Na2LiTlTe3 (P4/mmm)

This crystal was derived from Li3TlTe3 (Pm-3m; itself a randomly generated crystal) by replacing 66.7% of the Li by Na in an ordered pattern.

The DFT code relaxed the cell in PBE, with the DFT code's soft PAW datasets, plane waves to 420 eV, Gaussian smearing of 0.1 eV. A copy was also relaxed with the machine-learned potential MACE-MPA-0.

Computing times, on virtual CPUs of a shared Intel Xeon (Granite Rapids) server
Method | k-points | One run
PBE | 7×7×7 | 85 s on 1 CPU
MACE-MPA-0 | n/a | under 1 s on 1 CPU
One run is the wall time to compute the 7-atom cell from scratch, at fixed geometry with those k-points, plus any analysis of its bands, orbitals and charges, which differs between methods.

A machine-learned potential finds that this structure, once disturbed, distorts and gains at least 86 meV per atom. The density of states is a broadened average over interpolated bands, and can be 20% or more from the value at the Fermi level itself. The orbitals' densities at the program's own Fermi level add up to more than the PBE density of states. Two such values in three are over 10% too low, and some by half.

Property | PBE | MACE-MPA-0
Formation energy (eV/atom) | −0.503 | −0.565
Volume per atom (Å³) | 34.39 | 34.98
Bulk modulus (GPa) | 23 | 24
Density of states within 0.4 eV of E_F (states/eV per atom) | 0.45 | n/a
Shear modulus (GPa) | 7 | 8

It has no band gap in PBE, and the states at the Fermi level are mainly Te p.

At 0 K, PBE finds a vibration that is very soft or unstable.

The crystal is tetragonal (P4/mmm). Its primitive cell in extended XYZ format, in Å:
7
Lattice="4.3399 2.5057 3.5435 0 5.0113 -3.5435 -4.5185 2.6087 3.6893" pbc="T T T"
Na 0 2.506 -1.772
Na 2.17 1.253 1.772
Li -2.259 1.304 1.845
Te -2.259 3.81 0.073
Te 2.17 3.758 0
Te -0.089 2.557 3.616
Tl -0.089 5.063 1.845